Relaxed crystal structures

TlNbO3 (P4mm), relaxed in PBEsol:
{"group": "P4mm", "cell": {"a": 3.83, "c": 5.363}, "sites": [["Tl", "1a", 0, 0, 0], ["Nb", "1b", 0.5, 0.5, 0.4794], ["O", "1b", 0.5, 0.5, 0.8107], ["O", "2c", 0.5, 0, 0.3864]]}

TlTaO3 (P4mm), relaxed in r2SCAN+rVV10:
{"group": "P4mm", "cell": {"a": 4.012, "c": 4.131}, "sites": [["Tl", "1a", 0, 0, 0], ["Ta", "1b", 0.5, 0.5, 0.5127], ["O", "1b", 0.5, 0.5, 0.9664], ["O", "2c", 0.5, 0, 0.4733]]}

NaVO3 (P4mm), relaxed in r2SCAN+rVV10:
{"group": "P4mm", "cell": {"a": 3.577, "c": 4.408}, "sites": [["Na", "1a", 0, 0, 0], ["V", "1b", 0.5, 0.5, 0.4682], ["O", "1b", 0.5, 0.5, 0.8397], ["O", "2c", 0.5, 0, 0.3689]]}

CsTaO3 (P4mm), relaxed in r2SCAN+rVV10:
{"group": "P4mm", "cell": {"a": 3.819, "c": 6.071}, "sites": [["Cs", "1a", 0, 0, 0], ["Ta", "1b", 0.5, 0.5, 0.4902], ["O", "1b", 0.5, 0.5, 0.7846], ["O", "2c", 0.5, 0, 0.4072]]}

AgNbO3 (P4mm), relaxed in r2SCAN+rVV10:
{"group": "P4mm", "cell": {"a": 3.928, "c": 4.027}, "sites": [["Ag", "1a", 0, 0, 0], ["Nb", "1b", 0.5, 0.5, 0.5041], ["O", "1b", 0.5, 0.5, 0.9641], ["O", "2c", 0.5, 0, 0.4546]]}
